Relaxed point defects in LiSiGe2P3 (Pmc21)

Each is one defect in a periodic cell, named by the atoms that it adds and removes. Nearby atoms may have rearranged, and its site needn't be the most stable one. Unless it was free, the lattice is the bulk crystal's, which may come from another functional.

One Ge vacancy (Ge15Li8P24Si8, charge -2), loosely relaxed in r2SCAN:
55
Lattice="7.1648 7.9694 0 7.1648 -7.9694 0 7.1648 0 -9.8559" pbc="T T T"
Si 10.757 -1.611 -9.682
Si 14.32 6.358 -9.684
Si 14.313 -1.685 -9.645
Si 17.925 -1.687 -9.645
Li 12.552 -5.026 -8.751
P 14.383 0.399 -8.791
P 17.852 0.394 -8.789
P 7.147 0.466 -8.845
P 10.763 0.468 -8.846
Li 12.536 2.94 -8.758
Li 16.12 2.729 -8.677
Li 16.121 -4.847 -8.467
P 14.265 -3.243 -8.132
P 10.722 -3.147 -8.068
P 10.817 4.724 -8.133
P 14.358 4.823 -8.069
Ge 8.956 -0.054 -7.408
Ge 12.565 -0.098 -7.391
Ge 12.508 7.868 -7.393
Ge 16.116 -0.316 -7.173
Ge 12.581 -2.558 -6.637
Ge 8.959 -2.483 -6.607
Ge 12.499 5.408 -6.635
P 12.533 -6.078 -6.11
P 8.956 1.913 -6.097
P 12.544 1.896 -6.111
P 16.119 1.961 -6.134
Si 10.712 -6.338 -4.786
Si 7.161 1.587 -4.766
Si 10.752 1.587 -4.766
Si 14.362 1.631 -4.785
Li 5.404 -2.834 -3.86
Li 12.501 -2.835 -3.859
P 7.162 -0.464 -3.872
P 10.749 -0.463 -3.871
P 3.564 -0.436 -3.898
P 14.348 -0.436 -3.896
Li 8.954 -2.849 -3.825
Li 8.952 5.153 -3.623
P 7.159 -4.779 -3.172
P 10.752 -4.78 -3.172
P 7.18 3.162 -3.174
P 10.736 3.162 -3.174
Ge 8.957 -7.859 -2.411
Ge 8.956 0.036 -2.391
Ge 5.353 0.08 -2.429
Ge 12.558 0.083 -2.429
Ge 8.955 -5.366 -1.659
Ge 5.376 2.548 -1.694
Ge 8.959 2.518 -1.672
Ge 12.539 2.55 -1.691
P 8.953 -1.972 -1.16
P 5.371 -1.917 -1.192
P 12.539 -1.916 -1.192
P 8.957 6.065 -1.172

One Ge vacancy (Ge15Li8P24Si8, charge +1, atomic moments summing to 0.5 μB), relaxed in r2SCAN:
55
Lattice="7.1648 7.9694 0 7.1648 -7.9694 0 7.1648 0 -9.8559" pbc="T T T"
Si 17.919 -1.713 -9.745
Si 10.767 -1.593 -9.661
Si 14.359 -1.444 -9.711
Si 14.312 6.339 -9.669
P 14.236 0.704 -9.001
P 10.668 0.519 -8.905
Li 12.786 2.911 -8.865
P 17.824 0.294 -8.765
P 7.075 0.438 -8.8
Li 12.231 -5.305 -8.743
Li 16.163 2.924 -8.66
Li 8.97 3.094 -8.51
P 10.923 4.641 -8.242
P 10.923 -3.089 -8.021
P 14.418 4.808 -8.041
P 14.858 -2.411 -7.718
Ge 15.868 -0.14 -7.535
Ge 12.485 0.13 -7.472
Ge 8.929 -0.044 -7.401
Ge 12.485 7.803 -7.31
Ge 9.046 -2.46 -6.564
Ge 12.519 5.348 -6.608
Ge 12.688 -2.208 -6.508
P 12.5 -6.108 -6.1
P 16.078 1.728 -6.114
P 8.929 1.926 -6.106
P 12.526 2.027 -6.092
Si 10.725 -6.47 -4.753
Si 7.145 1.56 -4.768
Si 10.735 1.603 -4.775
Si 14.287 1.564 -4.741
P 3.561 -0.55 -3.854
P 7.156 -0.514 -3.919
P 10.769 -0.483 -3.943
P 14.337 -0.505 -3.882
Li 8.892 -2.91 -3.811
Li 12.519 -2.91 -3.798
Li 12.523 5.049 -3.794
Li 8.953 5.067 -3.584
P 10.695 -4.863 -3.19
P 7.153 3.115 -3.161
P 10.724 3.139 -3.151
P 7.151 -4.84 -3.143
Ge 8.97 0.027 -2.492
Ge 1.78 0.036 -2.385
Ge 5.375 0 -2.43
Ge 12.535 0.026 -2.444
Ge 5.33 2.49 -1.719
Ge 8.946 2.469 -1.67
Ge 12.518 2.489 -1.683
Ge 8.934 -5.457 -1.638
P 12.552 -1.986 -1.209
P 8.931 -1.947 -1.215
P 5.4 -1.981 -1.127
P 8.958 6.003 -1.125

One Si vacancy (Ge16Li8P24Si7, charge +2), relaxed in r2SCAN:
55
Lattice="7.1648 7.9694 0 7.1648 -7.9694 0 7.1648 0 -9.8559" pbc="T T T"
Si 10.831 -1.645 -9.675
Si 17.832 -1.647 -9.678
Si 14.331 6.304 -9.634
P 14.329 0.687 -9.054
P 10.724 0.463 -8.898
P 17.937 0.461 -8.901
P 7.166 0.436 -8.836
Li 12.524 -5.126 -8.706
Li 8.969 2.843 -8.706
Li 12.608 2.908 -8.669
Li 16.05 2.911 -8.668
P 10.759 -3.162 -8.036
P 10.735 4.807 -8.036
P 14.328 4.814 -7.987
P 14.331 -3.262 -7.861
Ge 12.627 0.074 -7.581
Ge 16.034 0.073 -7.585
Ge 8.97 -0.068 -7.385
Ge 12.526 7.901 -7.388
Ge 12.573 -2.334 -6.717
Ge 16.087 -2.333 -6.715
Ge 8.975 -2.48 -6.566
Ge 12.517 5.489 -6.565
P 12.54 -6.064 -6.089
P 8.96 1.907 -6.089
P 12.538 1.894 -6.083
P 16.125 1.892 -6.084
Si 14.332 1.539 -4.764
Si 10.763 -6.413 -4.743
Si 7.168 1.583 -4.748
Si 10.735 1.557 -4.741
P 14.331 -0.529 -3.867
Li 5.406 -2.856 -3.831
Li 8.926 -2.857 -3.83
Li 12.512 -2.819 -3.83
P 3.603 -0.498 -3.801
P 7.167 -0.455 -3.817
P 10.728 -0.498 -3.798
Li 8.985 5.151 -3.826
P 7.168 -4.823 -3.2
P 10.732 -4.805 -3.174
P 7.168 3.195 -3.184
P 10.769 3.166 -3.173
Ge 1.783 -0.003 -2.375
Ge 12.55 -0.003 -2.374
Ge 5.411 -0.005 -2.296
Ge 8.921 -0.003 -2.292
Ge 8.939 -5.437 -1.717
Ge 5.374 2.545 -1.729
Ge 8.963 2.547 -1.727
Ge 12.562 2.532 -1.716
P 12.514 -2.03 -1.152
P 8.984 5.941 -1.151
P 5.515 -2.028 -1.108
P 8.819 -2.03 -1.11

One Si vacancy (Ge16Li8P24Si7, charge -2), loosely relaxed in r2SCAN:
55
Lattice="7.1648 7.9694 0 7.1648 -7.9694 0 7.1648 0 -9.8559" pbc="T T T"
Si 17.921 -1.647 -9.848
Si 10.776 -1.683 -9.567
Si 14.36 6.364 -9.647
P 17.959 0.468 -8.997
P 14.265 0.851 -9.015
Li 12.346 -5.041 -8.76
Li 15.88 -4.893 -8.85
P 10.711 0.444 -8.835
P 7.168 0.475 -8.801
P 13.922 -2.907 -8.657
Li 12.698 2.902 -8.629
Li 15.825 2.926 -8.613
P 10.633 4.841 -8.19
P 14.238 4.9 -7.965
P 10.597 -3.143 -7.906
Ge 16.009 0.07 -7.737
Ge 12.635 0.057 -7.523
Ge 19.644 -0.061 -7.416
Ge 8.949 -0.041 -7.333
Ge 15.775 -2.342 -7.087
Ge 12.574 -2.417 -6.738
Ge 12.346 5.499 -6.588
Ge 8.84 -2.424 -6.451
P 12.561 -6.102 -6.05
P 16.231 1.782 -6.07
P 12.579 1.938 -6.083
P 8.947 1.914 -6.029
Si 14.396 1.532 -4.791
Si 10.829 -6.534 -4.675
Si 7.169 1.507 -4.673
Si 10.8 1.577 -4.744
Li 12.616 -2.868 -3.88
P 10.819 -0.501 -3.948
P 14.426 -0.519 -3.879
Li 5.428 -2.856 -3.752
Li 8.958 5.141 -3.791
Li 9.086 -2.884 -3.696
P 7.159 -0.526 -3.732
P 3.714 -0.574 -3.631
P 10.812 -4.877 -3.165
P 7.212 -4.84 -3.212
P 7.205 3.1 -3.096
P 10.775 3.128 -3.134
Ge 12.605 -0.003 -2.465
Ge 9.051 -0.077 -2.388
Ge 1.838 0.035 -2.333
Ge 5.541 -0.036 -2.03
Ge 8.989 -5.401 -1.694
Ge 12.598 2.482 -1.711
Ge 9.017 2.404 -1.634
Ge 5.404 2.557 -1.592
P 9.007 -2.042 -1.224
P 12.637 -1.989 -1.198
P 9.004 5.977 -1.105
P 5.599 -2.171 -0.707

One Si vacancy (Ge16Li8P24Si7, charge -4), relaxed in r2SCAN:
55
Lattice="7.1648 7.9694 0 7.1648 -7.9694 0 7.1648 0 -9.8559" pbc="T T T"
Si 10.795 -1.657 -9.771
Si 17.867 -1.658 -9.77
Si 14.331 6.385 -9.676
P 10.747 0.426 -8.878
P 17.918 0.424 -8.877
P 14.332 0.684 -8.933
P 7.167 0.476 -8.8
Li 12.779 2.808 -8.654
Li 15.882 2.807 -8.653
Li 12.666 -4.971 -8.642
Li 15.997 -4.97 -8.642
P 10.746 -3.164 -8.1
P 14.331 -3.115 -8.149
P 10.752 4.809 -8.095
P 14.329 4.878 -8.027
Ge 12.653 -0.06 -7.52
Ge 16.01 -0.064 -7.52
Ge 8.996 -0.058 -7.378
Ge 12.505 7.911 -7.377
Ge 12.614 -2.537 -6.668
Ge 16.044 -2.542 -6.664
Ge 9.007 -2.493 -6.59
Ge 12.491 5.479 -6.581
P 12.533 -6.064 -6.06
P 8.966 1.905 -6.062
P 12.527 1.912 -6.116
P 16.137 1.908 -6.114
Si 14.331 1.606 -4.796
Si 10.722 -6.395 -4.743
Si 7.168 1.543 -4.718
Si 10.777 1.575 -4.744
Li 12.51 -2.811 -3.89
P 3.57 -0.463 -3.87
P 10.764 -0.462 -3.87
P 14.333 -0.448 -3.889
Li 8.986 5.157 -3.889
P 7.167 -0.494 -3.814
Li 5.252 -2.799 -3.668
Li 9.078 -2.799 -3.67
P 7.164 -4.775 -3.201
P 10.776 -4.819 -3.153
P 10.719 3.15 -3.153
P 7.164 3.132 -3.141
Ge 8.95 -7.914 -2.401
Ge 12.55 0.055 -2.403
Ge 5.361 -0.061 -2.316
Ge 8.973 -0.061 -2.317
Ge 8.946 -5.387 -1.693
Ge 5.38 2.458 -1.661
Ge 8.948 2.457 -1.661
Ge 12.546 2.58 -1.692
P 12.578 -1.959 -1.157
P 8.92 6.008 -1.157
P 5.385 -2.031 -1.14
P 8.947 -2.03 -1.14

One Si vacancy (Ge16Li8P24Si7, charge +1, atomic moments summing to 1.5 μB), relaxed in r2SCAN:
55
Lattice="7.1648 7.9694 0 7.1648 -7.9694 0 7.1648 0 -9.8559" pbc="T T T"
Si 10.771 -1.603 -9.685
Si 17.899 -1.61 -9.693
Si 14.333 6.324 -9.665
P 14.319 0.511 -9.033
P 17.95 0.47 -8.852
P 7.164 0.434 -8.82
P 10.706 0.474 -8.84
Li 12.511 -5.108 -8.699
Li 8.972 2.858 -8.7
Li 12.596 2.864 -8.719
Li 16.063 2.872 -8.714
P 10.75 -3.15 -8.055
P 10.739 4.814 -8.062
P 14.328 4.786 -8.049
P 14.32 -3.3 -7.741
Ge 12.603 0.024 -7.531
Ge 16.05 0.02 -7.547
Ge 8.952 -0.084 -7.353
Ge 12.538 7.882 -7.358
Ge 12.526 -2.356 -6.666
Ge 16.119 -2.358 -6.684
Ge 8.955 -2.525 -6.58
Ge 12.533 5.439 -6.583
P 12.542 -6.067 -6.092
P 8.954 1.907 -6.09
P 12.551 1.91 -6.11
P 16.113 1.901 -6.114
Si 10.745 -6.403 -4.768
Si 10.754 1.574 -4.766
Si 14.333 1.576 -4.769
Si 7.166 1.588 -4.745
P 3.582 -0.494 -3.859
P 10.754 -0.49 -3.866
P 14.333 -0.493 -3.884
Li 5.394 -2.838 -3.78
Li 8.943 -2.842 -3.791
Li 12.506 -2.823 -3.806
P 7.165 -0.463 -3.841
Li 8.995 5.149 -3.805
P 7.17 -4.812 -3.178
P 10.731 -4.807 -3.188
P 7.17 3.183 -3.178
P 10.772 3.164 -3.182
Ge 1.788 0.022 -2.407
Ge 5.372 -0.007 -2.368
Ge 8.963 -0.008 -2.374
Ge 12.547 0.023 -2.411
Ge 8.951 -5.446 -1.702
Ge 5.364 2.514 -1.748
Ge 8.975 2.513 -1.741
Ge 12.555 2.523 -1.701
P 12.538 -1.992 -1.169
P 8.967 5.978 -1.163
P 5.495 -1.889 -0.999
P 8.873 -1.919 -1.043

One Si vacancy (Ge16Li8P24Si7, charge -1, atomic moments summing to 0.5 μB), loosely relaxed in r2SCAN:
55
Lattice="7.1648 7.9694 0 7.1648 -7.9694 0 7.1648 0 -9.8559" pbc="T T T"
Si 17.925 -1.586 -9.786
Si 10.758 -1.704 -9.584
Si 14.33 6.352 -9.644
P 14.314 0.761 -9.015
P 10.723 0.425 -8.855
P 17.973 0.506 -8.934
Li 12.344 -5.069 -8.757
Li 15.884 -4.935 -8.845
P 7.16 0.465 -8.803
P 13.922 -2.937 -8.687
Li 12.623 2.912 -8.65
Li 15.913 2.928 -8.657
P 10.629 4.854 -8.175
P 14.236 4.874 -7.974
P 10.596 -3.162 -7.923
Ge 16.053 0.056 -7.651
Ge 12.631 0.002 -7.528
Ge 8.953 -0.054 -7.351
Ge 12.499 7.909 -7.379
Ge 15.768 -2.379 -7.059
Ge 12.58 -2.466 -6.754
Ge 12.362 5.489 -6.578
Ge 8.844 -2.437 -6.465
P 8.947 1.908 -6.055
P 12.597 1.911 -6.117
P 12.563 -6.086 -6.039
P 16.223 1.811 -6.047
Si 14.389 1.536 -4.778
Si 10.801 1.573 -4.78
Si 10.834 -6.507 -4.659
Si 7.174 1.525 -4.682
P 10.834 -0.503 -3.957
Li 12.635 -2.879 -3.894
P 14.425 -0.518 -3.874
Li 5.433 -2.852 -3.803
Li 9.012 -2.873 -3.709
P 7.172 -0.512 -3.746
Li 8.968 5.121 -3.725
P 3.72 -0.558 -3.627
P 7.208 -4.841 -3.195
P 10.793 3.144 -3.184
P 10.804 -4.873 -3.124
P 7.199 3.111 -3.099
Ge 12.604 0.015 -2.46
Ge 9.069 0.01 -2.437
Ge 1.835 0.032 -2.336
Ge 5.548 -0.051 -2.044
Ge 8.973 -5.435 -1.677
Ge 9.043 2.464 -1.67
Ge 12.581 2.508 -1.712
Ge 5.42 2.541 -1.58
P 12.59 -1.977 -1.2
P 8.95 -1.884 -1.149
P 8.975 5.982 -1.114
P 5.579 -2.206 -0.737

One Si vacancy (Ge16Li8P24Si7, charge -3, atomic moments summing to 0.5 μB), loosely relaxed in r2SCAN:
55
Lattice="7.1648 7.9694 0 7.1648 -7.9694 0 7.1648 0 -9.8559" pbc="T T T"
Si 10.777 -1.651 -9.773
Si 17.884 -1.65 -9.772
Si 14.332 6.381 -9.672
P 14.332 0.749 -8.967
P 10.728 0.437 -8.884
P 17.934 0.437 -8.883
P 7.167 0.47 -8.789
Li 12.571 -5.014 -8.687
Li 16.091 -5.014 -8.685
Li 12.767 2.853 -8.657
Li 15.894 2.854 -8.656
P 14.331 -3.194 -8.073
P 10.736 -3.141 -8.089
P 10.764 4.83 -8.09
P 14.329 4.879 -8.018
Ge 12.65 -0.005 -7.576
Ge 16.012 -0.005 -7.573
Ge 8.99 -0.065 -7.365
Ge 12.509 7.903 -7.367
Ge 12.584 -2.426 -6.702
Ge 16.078 -2.428 -6.702
Ge 8.993 -2.492 -6.566
Ge 12.503 5.477 -6.563
P 12.542 -6.073 -6.061
P 8.954 1.899 -6.061
P 12.518 1.888 -6.112
P 16.145 1.889 -6.11
Si 14.331 1.579 -4.802
Si 10.738 -6.411 -4.738
Si 7.166 1.532 -4.705
Si 10.759 1.558 -4.74
Li 12.528 -2.807 -3.878
P 3.592 -0.484 -3.855
P 10.744 -0.484 -3.857
P 14.334 -0.47 -3.892
Li 8.97 5.162 -3.879
P 7.167 -0.505 -3.8
Li 5.287 -2.817 -3.666
Li 9.044 -2.816 -3.667
P 7.166 -4.803 -3.206
P 10.768 -4.826 -3.157
P 10.725 3.141 -3.159
P 7.165 3.128 -3.138
Ge 8.952 -7.925 -2.41
Ge 12.549 0.042 -2.414
Ge 5.373 -0.065 -2.295
Ge 8.964 -0.063 -2.296
Ge 8.945 -5.409 -1.699
Ge 5.371 2.459 -1.664
Ge 8.957 2.461 -1.663
Ge 12.547 2.554 -1.702
P 12.578 -1.964 -1.16
P 8.919 6.005 -1.161
P 5.39 -2.046 -1.105
P 8.942 -2.043 -1.105

One P vacancy (Ge16Li8P23Si8, charge +1), relaxed in r2SCAN:
55
Lattice="7.1648 7.9694 0 7.1648 -7.9694 0 7.1648 0 -9.8559" pbc="T T T"
Si 10.748 -1.604 -9.734
Si 17.84 -1.609 -9.63
Si 14.159 -1.502 -9.635
Si 14.317 6.364 -9.644
P 10.744 0.47 -8.857
P 14.377 0.657 -8.95
Li 12.241 -5.313 -8.815
P 7.173 0.464 -8.784
P 17.911 0.464 -8.79
Li 9.268 2.707 -8.78
Li 16.064 2.908 -8.773
Li 12.605 2.961 -8.723
P 10.98 -3.133 -8.115
P 14.385 4.829 -8.025
P 10.608 4.861 -7.97
Ge 12.616 0.08 -7.486
Ge 13.247 -2.351 -7.387
Ge 16.07 0.047 -7.389
Ge 8.987 -0.076 -7.348
Ge 12.542 7.9 -7.328
Ge 9.122 -2.507 -6.55
Ge 12.552 5.467 -6.519
Ge 16.118 -2.298 -6.354
P 12.528 -6.035 -6.092
P 8.954 1.923 -6.096
P 12.508 1.929 -6.059
P 16.066 1.998 -6.09
Si 10.707 -6.349 -4.775
Si 7.16 1.582 -4.759
Si 10.713 1.55 -4.731
Si 14.3 1.588 -4.723
P 3.502 -0.479 -3.987
P 7.16 -0.498 -3.928
P 14.274 -0.498 -3.873
P 10.724 -0.521 -3.845
Li 12.537 5.023 -3.77
Li 8.927 -2.891 -3.735
Li 12.542 -2.866 -3.672
Li 8.912 4.999 -3.621
P 10.723 -4.814 -3.151
P 7.14 -4.837 -3.107
P 7.146 3.121 -3.135
P 10.735 3.122 -3.143
Ge 5.323 0.028 -2.54
Ge 8.925 -7.948 -2.448
Ge 8.909 -0.004 -2.388
Ge 12.502 0.032 -2.378
Ge 8.947 -5.485 -1.668
Ge 5.339 2.457 -1.693
Ge 8.945 2.482 -1.662
Ge 12.511 2.498 -1.651
P 5.336 -1.911 -1.245
P 8.925 6.007 -1.157
P 8.845 -1.985 -1.06
P 12.492 -1.964 -1.097

One P vacancy (Ge16Li8P23Si8, charge -1), loosely relaxed in r2SCAN:
55
Lattice="7.1648 7.9694 0 7.1648 -7.9694 0 7.1648 0 -9.8559" pbc="T T T"
Si 10.753 -1.592 -9.733
Si 14.372 -1.586 -9.664
Si 18.013 -1.555 -9.669
Si 14.519 6.343 -9.62
P 10.567 0.475 -8.901
P 14.355 0.492 -8.841
P 18.119 0.495 -8.78
Li 12.413 -5.039 -8.652
Li 12.512 2.855 -8.728
Li 16.138 2.883 -8.702
Li 9.067 2.944 -8.642
P 10.725 -3.103 -8.092
P 14.283 4.679 -8.123
P 10.771 4.862 -8.065
P 14.322 -3.115 -8.042
Ge 8.354 -0.193 -7.688
Ge 12.444 -0.02 -7.441
Ge 16.208 -0.021 -7.384
Ge 5.639 -0.046 -7.25
Ge 8.858 -2.515 -6.655
Ge 16.142 -2.461 -6.597
Ge 12.492 -2.444 -6.598
Ge 12.551 5.471 -6.581
P 8.889 1.822 -6.185
P 12.508 1.931 -6.117
P 16.145 1.937 -6.073
P 12.526 -6.047 -6.02
Si 10.684 1.559 -4.828
Si 14.32 1.585 -4.782
Si 10.742 -6.368 -4.685
Si 7.187 1.635 -4.731
P 3.597 -0.473 -3.853
P 10.739 -0.48 -3.881
P 14.334 -0.481 -3.922
P 7.183 -0.433 -3.853
Li 5.377 -2.877 -3.803
Li 12.522 -2.85 -3.757
Li 8.972 -2.839 -3.834
Li 9.004 5.078 -3.849
P 7.173 -4.827 -3.168
P 10.751 3.13 -3.2
P 10.71 -4.824 -3.061
P 7.172 3.188 -3.12
Ge 1.781 -0.006 -2.404
Ge 12.554 0.049 -2.447
Ge 5.393 0.072 -2.396
Ge 8.977 0.084 -2.392
Ge 12.546 2.504 -1.705
Ge 8.993 2.576 -1.669
Ge 8.895 -5.495 -1.619
Ge 5.382 2.522 -1.636
P 5.428 -1.931 -1.162
P 9.02 5.89 -1.245
P 9.026 -1.91 -1.129
P 12.654 -1.893 -1.125

One P vacancy (Ge16Li8P23Si8, charge -3), loosely relaxed in r2SCAN:
55
Lattice="7.1648 7.9694 0 7.1648 -7.9694 0 7.1648 0 -9.8559" pbc="T T T"
Si 10.688 -1.656 -9.664
Si 17.886 -1.48 -9.711
Si 14.29 -1.615 -9.649
Si 14.309 6.257 -9.621
P 17.749 0.617 -9.057
P 10.565 0.39 -8.755
P 14.195 0.461 -8.804
Li 16.139 2.775 -8.773
Li 12.387 -5.505 -8.62
Li 12.513 2.964 -8.559
Li 8.977 2.892 -8.532
Ge 6.543 0.177 -8.291
P 10.79 -3.25 -8.086
P 14.401 4.639 -8.078
P 10.851 5.021 -8.062
P 14.392 -3.139 -8.024
Ge 16.138 0.029 -7.484
Ge 8.762 -0.224 -7.258
Ge 12.425 -0.114 -7.347
Ge 12.769 6.016 -6.877
Ge 9.018 -2.673 -6.57
Ge 12.544 -2.598 -6.575
Ge 16.202 -2.36 -6.6
P 12.513 -6.012 -6.081
P 12.495 1.883 -6.051
P 16.129 1.921 -6.072
P 8.943 1.807 -6.041
Si 10.799 -6.361 -4.762
Si 7.074 1.629 -4.761
Si 14.332 1.577 -4.75
Si 10.715 1.572 -4.684
Li 5.423 -2.621 -4.077
P 14.328 -0.474 -3.86
Li 8.954 -2.877 -3.77
Li 12.454 -2.94 -3.785
P 10.734 -0.473 -3.784
P 3.574 -0.449 -3.848
P 7.148 -0.427 -3.838
Li 8.957 5.124 -3.817
P 7.144 -4.806 -3.158
P 10.683 -4.839 -3.098
P 7.143 3.174 -3.137
P 10.736 3.157 -3.11
Ge 1.783 0.034 -2.374
Ge 5.355 0.062 -2.367
Ge 12.556 0.034 -2.35
Ge 8.918 0.077 -2.343
Ge 8.892 -5.449 -1.62
Ge 8.927 2.55 -1.63
Ge 12.549 2.542 -1.636
Ge 5.343 2.562 -1.64
P 8.893 -1.956 -1.158
P 12.5 -2.009 -1.173
P 8.935 5.964 -1.193
P 5.334 -1.958 -1.136

One P vacancy (Ge16Li8P23Si8, charge -2, atomic moments summing to 0.5 μB), loosely relaxed in r2SCAN:
55
Lattice="7.1648 7.9694 0 7.1648 -7.9694 0 7.1648 0 -9.8559" pbc="T T T"
Si 10.664 -1.598 -9.67
Si 14.289 -1.6 -9.658
Si 17.896 -1.54 -9.729
Si 14.224 6.303 -9.624
P 17.939 0.543 -8.974
P 10.546 0.449 -8.771
P 14.256 0.478 -8.827
Li 16.154 2.798 -8.757
Li 12.436 -5.254 -8.627
Li 9.077 2.942 -8.584
Li 12.51 2.911 -8.636
P 10.761 -3.174 -8.081
P 14.393 4.647 -8.113
P 10.808 4.935 -8.084
P 14.361 -3.132 -8.038
Ge 6.219 -0.013 -7.948
Ge 16.188 -0.002 -7.465
Ge 12.439 -0.055 -7.371
Ge 8.722 -0.144 -7.249
Ge 12.696 5.712 -6.746
Ge 8.983 -2.607 -6.578
Ge 12.533 -2.514 -6.593
Ge 16.184 -2.411 -6.601
P 12.558 -6.059 -6.117
P 12.51 1.919 -6.064
P 16.149 1.926 -6.101
P 8.955 1.86 -6.033
Si 10.809 -6.375 -4.788
Si 14.344 1.586 -4.772
Si 7.107 1.641 -4.742
Si 10.737 1.589 -4.69
Li 5.391 -2.742 -3.957
P 3.586 -0.455 -3.859
P 14.332 -0.473 -3.898
Li 8.964 -2.881 -3.782
Li 12.475 -2.945 -3.829
P 10.734 -0.475 -3.831
P 7.144 -0.424 -3.849
Li 8.962 5.115 -3.774
P 7.153 -4.816 -3.164
P 10.713 -4.832 -3.138
P 10.761 3.145 -3.079
P 7.157 3.181 -3.117
Ge 8.944 -7.917 -2.413
Ge 12.553 0.01 -2.388
Ge 5.355 0.086 -2.376
Ge 8.927 0.07 -2.381
Ge 8.916 -5.452 -1.654
Ge 8.941 2.523 -1.628
Ge 12.579 2.499 -1.634
Ge 5.343 2.582 -1.642
P 12.486 -2.046 -1.217
P 8.897 -1.944 -1.165
P 8.884 6.029 -1.161
P 5.318 -1.924 -1.134

One interstitial Ge atom (Ge17Li8P24Si8, charge +2), loosely relaxed in r2SCAN:
57
Lattice="7.1648 7.9694 0 7.1648 -7.9694 0 7.1648 0 -9.8559" pbc="T T T"
Si 14.29 -1.641 -9.658
Si 10.7 -1.635 -9.628
Si 17.856 -1.481 -9.61
Si 14.301 6.355 -9.629
P 14.279 0.412 -8.771
Ge 15.948 -5.162 -8.658
Li 12.351 -5.138 -8.692
P 7.153 0.445 -8.716
P 10.689 0.423 -8.73
P 17.861 0.531 -8.715
Li 12.737 2.731 -8.67
Li 16.107 2.856 -8.681
P 10.683 4.838 -8.076
P 10.69 -3.187 -8.023
P 14.312 -3.184 -8.026
P 14.297 4.797 -8.034
Ge 12.497 -0.109 -7.287
Ge 16.062 -0.067 -7.297
Ge 12.497 7.892 -7.28
Ge 8.924 -0.159 -7.25
Ge 12.509 5.39 -6.552
Ge 8.913 -2.593 -6.516
Ge 12.468 -2.593 -6.527
Ge 16.085 -2.505 -6.517
P 12.5 1.914 -6.058
P 12.497 -6.043 -6.044
P 8.907 1.864 -6.035
P 16.063 1.913 -6.031
Si 10.7 -6.433 -4.728
Si 7.105 1.579 -4.686
Si 10.721 1.594 -4.698
Si 14.276 1.572 -4.695
P 3.549 -0.537 -3.879
P 7.12 -0.517 -3.883
P 10.713 -0.499 -3.885
P 14.261 -0.516 -3.872
Li 8.887 -2.943 -3.778
Li 12.44 5.042 -3.755
Li 12.542 -2.916 -3.736
Li 8.93 4.997 -3.735
P 10.708 -4.902 -3.104
P 7.106 -4.849 -3.075
P 7.116 3.111 -3.06
P 10.703 3.132 -3.075
Ge 5.333 -0.048 -2.412
Ge 8.917 0.025 -2.438
Ge 12.485 0.034 -2.407
Ge 8.906 7.907 -2.434
Ge 8.872 -5.619 -1.71
Ge 5.362 2.355 -1.641
Ge 8.921 2.459 -1.608
Ge 12.483 2.471 -1.603
P 5.325 -2.006 -1.118
P 8.939 -1.938 -1.12
P 12.476 -1.913 -1.081
P 8.911 5.971 -1.116
Li 10.734 -3.928 -0.79

One interstitial Ge atom (Ge17Li8P24Si8, charge +4), loosely relaxed in r2SCAN:
57
Lattice="7.1648 7.9694 0 7.1648 -7.9694 0 7.1648 0 -9.8559" pbc="T T T"
Si 10.714 -1.581 -9.675
Si 14.33 -1.569 -9.664
Si 17.944 -1.581 -9.675
P 7.165 0.584 -8.996
P 10.755 0.527 -8.896
P 14.33 0.533 -8.884
P 17.903 0.527 -8.896
Li 12.45 2.842 -8.764
Li 16.206 2.845 -8.764
Li 12.637 -4.96 -8.742
Li 16.019 -4.957 -8.742
P 14.327 4.853 -8.325
P 10.743 -3.094 -7.982
P 14.329 -3.064 -8.017
P 10.752 4.873 -7.985
Ge 12.571 -7.805 -7.51
Ge 8.923 0.164 -7.51
Ge 12.545 0.029 -7.412
Ge 16.113 0.03 -7.411
Ge 8.833 -2.261 -6.922
Ge 12.657 5.708 -6.921
Ge 12.56 -2.366 -6.536
Ge 16.101 -2.365 -6.539
P 12.562 -5.96 -6.11
P 8.931 2.009 -6.109
P 12.511 2.017 -6.149
P 16.148 2.02 -6.15
Ge 7.163 -2.621 -4.978
Si 14.33 1.685 -4.859
Si 10.758 -6.353 -4.806
Si 7.164 1.6 -4.787
Si 10.735 1.617 -4.805
P 3.584 -0.449 -3.95
P 10.747 -0.448 -3.948
P 14.329 -0.35 -3.938
Li 12.663 -2.904 -3.805
P 7.165 -0.46 -3.79
Li 8.831 5.065 -3.806
Li 9.611 -2.749 -3.529
Li 11.882 5.22 -3.527
P 7.165 -4.599 -3.316
P 10.831 -4.832 -3.167
P 10.661 3.137 -3.165
P 7.163 3.066 -3.109
Ge 8.969 -7.838 -2.493
Ge 12.527 0.132 -2.491
Ge 5.297 0.032 -2.377
Ge 9.033 0.031 -2.376
Ge 8.986 -5.327 -1.75
Ge 12.506 2.644 -1.749
Ge 5.368 2.484 -1.633
Ge 8.956 2.484 -1.632
P 12.51 -1.892 -1.262
P 8.983 6.078 -1.264
P 5.355 -1.973 -1.122
P 8.974 -1.974 -1.123
Si 7.165 6.455 -0.016
